Relaxed structures from a DFT study of the aqueous equilibrium [TiF3(OH)(H2O)2] ⇌ [TiF3(OH)2]⁻ + H2O + H⁺

They can include metastable forms and fragments. Learned potentials proposed many of the starting structures.

A dissolved species (3 F, 5 H, 3 O and 1 Ti atoms, singlet), relaxed in B3LYP-D4 in a continuum of water:
12
pbc="F F F"
Ti 0.124 -0.709 -0.33
F -1.499 -0.792 0.521
F 1.744 0.022 -0.781
F 0.755 -2.308 0.249
O 0.738 0.072 1.726
O -0.418 -1.162 -1.989
O -0.517 1.392 -0.605
H 0.02 0.4 2.291
H 1.416 0.767 1.734
H -1.313 -1.45 -2.236
H 0.181 2.066 -0.558
H -1.23 1.703 -0.022

A dissolved species (3 F, 3 H, 2 O and 1 Ti atoms, singlet), relaxed in B3LYP-D4 in a continuum of water:
9
pbc="F F F"
Ti 0.462 -0.197 -0.688
F 1.99 0.344 0.104
F 1.144 -0.255 -2.358
F -0.154 -1.893 -0.699
O -0.764 1.079 -0.976
O -0.183 -0.324 1.387
H -1.363 1.423 -0.291
H -0.042 0.453 1.955
H -1.089 -0.629 1.565

A dissolved species (3 F, 5 H, 3 O and 1 Ti atoms, singlet), relaxed in B3LYP-D4 in a continuum of water:
12
pbc="F F F"
Ti 0.905 -0.314 0.155
F 1.296 1.46 0.514
F 2.298 -0.597 -0.969
F 1.703 -1 1.631
O -0.817 0.255 1.415
O -0.146 -1.733 -0.298
O -0.166 0.696 -1.491
H -0.995 0.311 -1.818
H -0.985 1.205 1.526
H -0.325 1.649 -1.387
H -1.677 -0.16 1.239
H -1.09 -1.771 -0.517

A dissolved species (3 F, 5 H, 3 O and 1 Ti atoms, singlet), relaxed in B3LYP-D4 in a continuum of water:
12
pbc="F F F"
Ti -0.909 -0.002 0.344
F -0.154 0.586 1.931
F -1.924 -1.312 1.08
F -2.216 1.252 0.286
O 0.847 -1.331 0.488
O 0.515 1.515 -0.406
O -0.936 -0.549 -1.394
H 0.953 1.36 -1.259
H 1.207 1.803 0.211
H -0.219 -0.658 -2.039
H 1.555 -1.058 1.095
H 1.281 -1.607 -0.336

A dissolved species with 12 outer waters (3 F, 29 H, 15 O and 1 Ti atoms, singlet), relaxed in B3LYP-D4 in a continuum of water:
48
pbc="F F F"
Ti 1.234 -0.534 -0.954
F 0.096 -1.234 0.336
F 2.29 0.663 -1.907
F 2.633 -1.608 -0.512
O 1.852 0.796 0.877
O 0.494 -1.398 -2.319
O -0.242 1.097 -1.061
H 1.265 0.626 1.658
H 1.672 1.737 0.643
H -0.509 -1.575 -2.393
H 0.203 1.969 -0.926
H -0.903 1.03 -0.311
O 3.815 2.865 -1.24
H 3.402 2.095 -1.678
H 4.211 2.464 -0.433
O 0.398 0.003 -4.842
H 0.636 -0.54 -4.065
H -0.404 0.468 -4.527
O 4.59 1.365 1.012
H 4.797 1.832 1.836
H 3.657 1.073 1.113
O -2.965 -3.616 1.553
H -3.495 -3.485 2.354
H -3.094 -2.79 1.025
O -1.892 0.852 1.019
H -1.254 0.743 1.771
H -2.445 1.615 1.243
O 0.011 -1.802 4.222
H -0.779 -1.908 4.773
H -0.112 -2.437 3.466
O -0.254 -3.364 2.02
H -1.222 -3.519 1.897
H -0.05 -2.66 1.372
O -1.809 1.013 -3.37
H -1.286 1.186 -2.554
H -2.443 1.742 -3.443
O -3.196 -1.347 -0.001
H -2.76 -0.562 0.414
H -4.127 -1.097 -0.101
O 0.053 0.551 2.911
H 0.134 1.263 3.563
H 0.025 -0.296 3.436
O 1.281 3.235 -0.284
H 2.201 3.323 -0.64
H 1.052 4.081 0.129
O -2.085 -1.625 -2.537
H -2.198 -0.723 -2.911
H -2.481 -1.566 -1.634

A dissolved species with 12 outer waters (3 F, 29 H, 15 O and 1 Ti atoms, singlet), relaxed in B3LYP-D4 in a continuum of water:
48
pbc="F F F"
Ti -1.641 -0.757 -0.775
F -3.109 -1.097 0.291
F -0.021 -0.1 -1.34
F -0.962 -2.487 -0.663
O -0.628 -0.551 1.348
O -2.443 -0.835 -2.361
O -2.067 1.288 -0.439
H -1.253 -0.258 2.056
H 0.151 0.056 1.411
H -2.067 -0.495 -3.234
H -1.269 1.879 -0.39
H -2.657 1.51 0.339
O 0.205 2.756 -0.32
H 0.684 2.313 0.425
H 0.152 3.695 -0.085
O -1.459 0.061 -4.629
H -1.871 0.909 -4.851
H -0.489 0.259 -4.533
O 2.084 1.893 -2.191
H 2.703 2.613 -2.383
H 1.392 2.285 -1.607
O 5.807 -0.257 -0.394
H 6.098 0.164 0.429
H 4.824 -0.171 -0.384
O 1.491 1.143 1.443
H 1.934 1.355 2.278
H 2.171 0.712 0.856
O -3.659 1.762 1.636
H -3.289 1.163 2.328
H -3.594 2.655 2.007
O 1.841 -2.52 -0.554
H 0.863 -2.508 -0.581
H 2.057 -3.013 0.252
O 1.21 0.469 -4.376
H 1.605 0.881 -5.159
H 1.51 1.021 -3.613
O 3.058 -0.03 -0.406
H 2.747 0.561 -1.13
H 2.599 -0.896 -0.527
O -2.771 -2.659 3.562
H -2.815 -3.033 4.455
H -1.877 -2.908 3.219
O -0.279 -3.071 2.438
H -0.282 -2.187 2
H 0.418 -3.015 3.109
O -2.422 0.019 3.348
H -2.634 -0.937 3.521
H -2.046 0.363 4.172

A dissolved species (3 F, 2 H, 2 O and 1 Ti atoms, charge -1, singlet), relaxed in B3LYP-D4 in a continuum of water:
8
pbc="F F F"
Ti -0.407 -0.173 0.652
F -2.073 -0.547 1.411
F -0.853 1.623 0.327
F -0.355 -1.813 -0.262
O 0.667 -0.234 1.917
O 1.02 0.317 -0.966
H 1.114 -0.344 -1.671
H 0.886 1.171 -1.408

A dissolved species (3 F, 4 H, 3 O and 1 Ti atoms, charge -1, singlet), relaxed in B3LYP-D4 in a continuum of water:
11
pbc="F F F"
Ti 0.381 -0.617 0.694
F 0.871 1.117 1.276
F -0.653 -1.746 -0.42
F -0.507 -1.075 2.281
O 1.813 -1.461 0.823
O -1.715 0.711 0.275
O 0.845 0.328 -1.28
H -1.545 1.656 0.14
H -2.139 0.417 -0.546
H 1.578 0.964 -1.251
H 1.071 -0.294 -1.991

A dissolved species (3 F, 1 O and 1 Ti atoms, charge -1, singlet), relaxed in B3LYP-D4 in a continuum of water:
5
pbc="F F F"
Ti -0.005 -0.03 0.001
F -0.194 0.629 1.706
F 1.695 0.308 -0.612
F -1.233 0.758 -1.117
O -0.263 -1.666 0.022

A dissolved species (3 F, 2 H, 2 O and 1 Ti atoms, charge -1, singlet), relaxed in B3LYP-D4 in a continuum of water:
8
pbc="F F F"
Ti 0.288 -0.103 0.224
F 0.573 -1.835 0.853
F 1.791 0.468 1.123
F 0.033 1.645 -0.399
O -1.375 -0.082 1.04
O 0.388 -0.725 -1.52
H -1.922 0.708 0.901
H 0.225 -0.075 -2.223

A dissolved species (3 F, 4 H, 3 O and 1 Ti atoms, charge -1, singlet), relaxed in B3LYP-D4 in a continuum of water:
11
pbc="F F F"
Ti 0.706 0.221 0.192
F 0.661 2.074 -0.133
F 1.521 -0.053 -1.499
F 2.312 0.235 1.082
O -0.41 0.413 1.693
O 0.308 -1.636 0.195
O -1.221 0.392 -1.116
H -0.926 -0.33 2.038
H 0.614 -2.127 -0.583
H -1.817 -0.363 -0.982
H -1.749 1.174 -0.887

A dissolved species (3 F, 4 H, 3 O and 1 Ti atoms, charge -1, singlet), relaxed in B3LYP-D4 in a continuum of water:
11
pbc="F F F"
Ti -0.081 0.424 0.383
F -0.005 2.148 -0.382
F -1.62 0.104 -0.652
F 1.706 0.566 0.909
O -0.888 0.987 1.943
O 0.03 -1.434 0.708
O 0.993 -0.096 -1.729
H -1.075 0.342 2.642
H -0.69 -1.994 0.38
H 0.362 -0.021 -2.463
H 1.268 -1.026 -1.738

A dissolved species (3 F, 4 H, 3 O and 1 Ti atoms, charge -1, singlet), relaxed in B3LYP-D4 in a continuum of water:
11
pbc="F F F"
Ti 0.515 0.289 -0.436
F -0.53 1.771 -0.863
F 1.921 0.848 -1.474
F 1.368 -1.291 0.148
O -0.408 -0.773 -1.715
O -1.268 -0.401 0.879
O 1.025 1.082 1.216
H -0.4 -1.738 -1.634
H -2.087 -0.538 0.375
H 1.357 0.516 1.928
H -1.492 0.235 1.577

A dissolved species with 12 outer waters (3 F, 26 H, 14 O and 1 Ti atoms, charge -1, singlet), relaxed in B3LYP-D4 in a continuum of water:
44
pbc="F F F"
Ti 1.101 1.648 0.649
F 1.276 -0.121 1.409
F 2.939 1.789 0.944
F 1.195 3.278 -0.23
O -0.018 2.204 1.957
O 0.234 0.867 -0.773
H -0.843 1.672 2.181
H 0.148 1.286 -1.68
O -2.204 0.732 2.385
H -2.474 0.696 1.438
H -1.801 -0.152 2.527
O -0.16 1.661 -3.28
H -1.145 1.603 -3.259
H 0.134 0.806 -3.673
O -0.499 4.905 2.357
H -1.043 4.952 3.158
H -0.332 3.943 2.23
O 5.612 1.759 1.571
H 5.829 0.833 1.755
H 4.659 1.747 1.35
O -1.988 -2.294 -0.22
H -2.435 -3.118 -0.466
H -1.166 -2.241 -0.775
O 0.843 -4.003 2.209
H 0.328 -4.734 1.835
H 0.197 -3.263 2.307
O -2.493 0.438 -0.392
H -2.528 -0.545 -0.389
H -1.527 0.622 -0.473
O -0.783 -1.731 2.226
H -1.257 -1.973 1.396
H -0.042 -1.161 1.925
O 0.329 -1.75 -1.521
H 0.295 -0.81 -1.21
H 1.052 -2.143 -0.975
O 2.264 -2.468 0.331
H 1.835 -3.109 0.942
H 2.062 -1.599 0.736
O 0.742 -0.852 -4.099
H 0.622 -1.298 -3.225
H 0.152 -1.324 -4.706
O -2.917 1.444 -2.936
H -2.876 1.036 -2.036
H -3.317 0.766 -3.502

A dissolved species with 12 outer waters (3 F, 26 H, 14 O and 1 Ti atoms, charge -1, singlet), relaxed in B3LYP-D4 in a continuum of water:
44
pbc="F F F"
Ti 0.997 0.83 1.776
F 1.142 -0.916 2.467
F 2.311 1.33 2.97
F 0.977 2.626 1.172
O -0.791 0.909 2.178
O 1.361 0.226 0.081
H -1.337 1.682 1.848
H 1.068 0.772 -0.71
O 1.443 0.08 -4.113
H 1.501 -0.825 -3.72
H 0.803 0.002 -4.836
O 1.69 -2.328 -2.821
H 1.026 -2.377 -2.085
H 1.673 -3.189 -3.264
O -2.251 -0.941 0.533
H -1.77 -0.293 1.091
H -1.541 -1.335 -0.02
O 1.785 3.861 -1.103
H 1.509 3.515 -0.225
H 1.289 4.686 -1.216
O 0.033 -2.063 -0.691
H 0.133 -2.686 0.068
H 0.53 -1.262 -0.395
O -2.315 2.828 1.129
H -1.936 3.715 1.223
H -2.229 2.609 0.165
O 0.544 1.594 -2.034
H 1.036 2.443 -1.942
H 0.877 1.123 -2.84
O -2.087 2.06 -1.473
H -2.399 2.723 -2.107
H -1.146 1.887 -1.726
O 3.568 -1.098 -1.045
H 3.077 -1.61 -1.719
H 2.856 -0.613 -0.574
O -2.398 -2.841 2.463
H -2.478 -2.196 1.711
H -3.189 -3.399 2.426
O -1.903 -0.653 4.229
H -2.133 -1.467 3.737
H -1.514 -0.07 3.541
O 0.251 -3.404 1.743
H 0.626 -2.565 2.082
H -0.689 -3.368 2.028

A dissolved species with 12 outer waters (3 F, 28 H, 15 O and 1 Ti atoms, charge -1, singlet), relaxed in B3LYP-D4 in a continuum of water:
47
pbc="F F F"
Ti 0.597 0.822 0.888
F 0.543 2.647 0.377
F -1.235 0.687 0.251
F 2.441 0.842 0.987
O 0.192 1.096 2.624
O 0.645 -1.081 0.799
O 1.047 0.68 -1.502
H 0.023 0.393 3.32
H -0.178 -1.504 0.487
H 0.286 0.971 -2.071
H 1.216 -0.258 -1.717
O -3.073 2.609 0.523
H -2.499 1.818 0.401
H -3.983 2.293 0.419
O -1.923 -3.63 1.632
H -1.907 -4.518 1.243
H -1.933 -3.014 0.86
O -1.968 -1.833 -0.47
H -1.885 -0.872 -0.298
H -1.478 -1.993 -1.313
O -0.492 -2.309 -2.759
H 0.423 -2.234 -2.396
H -0.577 -1.565 -3.374
O -1.279 3.772 -1.303
H -2.075 3.537 -0.781
H -0.548 3.47 -0.722
O -0.992 1.635 -2.999
H -1.177 2.438 -2.447
H -1.784 1.083 -2.908
O 0.433 -2.854 2.901
H -0.399 -3.229 2.527
H 0.712 -2.225 2.196
O 3.552 1.627 -2.088
H 3.577 1.937 -3.006
H 2.606 1.395 -1.92
O 1.905 -2.08 -1.427
H 2.824 -1.739 -1.551
H 1.624 -1.802 -0.523
O -0.243 -0.758 4.482
H -0.05 -1.597 3.983
H -1.187 -0.801 4.699
O 4.414 -0.973 -1.753
H 4.188 -0.027 -1.934
H 4.877 -1.279 -2.548
O -1.816 3.056 3.048
H -2.345 2.97 2.229
H -1.099 2.397 2.93

A dissolved species with 12 outer waters (3 F, 28 H, 15 O and 1 Ti atoms, charge -1, singlet), relaxed in B3LYP-D4 in a continuum of water:
47
pbc="F F F"
Ti -0.003 0.323 0.905
F -0.477 2.126 0.551
F -1.733 -0.124 0.291
F 1.81 0.81 0.978
O -0.334 0.348 2.677
O 0.497 -1.496 0.647
O 0.546 0.42 -1.509
H 0.078 -0.252 3.368
H -0.12 -2.054 0.109
H -0.161 -0.029 -2.041
H 1.33 -0.166 -1.587
O 1.117 2.84 -2.589
H 0.94 1.911 -2.289
H 1.468 2.763 -3.489
O 2.017 -2.689 2.499
H 1.864 -3.646 2.501
H 1.421 -2.323 1.788
O 0.829 -1.234 4.471
H 1.286 -1.857 3.851
H 0.185 -1.777 4.95
O -1.969 2.294 3.769
H -1.392 1.586 3.398
H -2.382 1.889 4.546
O -3.177 1.259 -2.703
H -2.592 1.991 -2.386
H -3.692 1.002 -1.904
O -1.179 -2.878 -1.056
H -0.728 -3.6 -1.519
H -1.324 -2.186 -1.741
O -1.527 3.246 -1.7
H -0.685 3.257 -2.202
H -1.25 2.871 -0.836
O 4.373 -1.979 1.08
H 3.638 -2.262 1.664
H 3.911 -1.772 0.241
O 2.582 -1.49 -1.103
H 1.867 -1.618 -0.427
H 2.531 -2.267 -1.678
O 2.89 3 -0.352
H 2.344 3.04 -1.164
H 2.526 2.234 0.135
O -4.288 0.465 -0.27
H -4.791 -0.363 -0.302
H -3.384 0.204 0.016
O -1.452 -0.79 -2.89
H -2.133 -0.057 -2.873
H -1.277 -0.97 -3.826
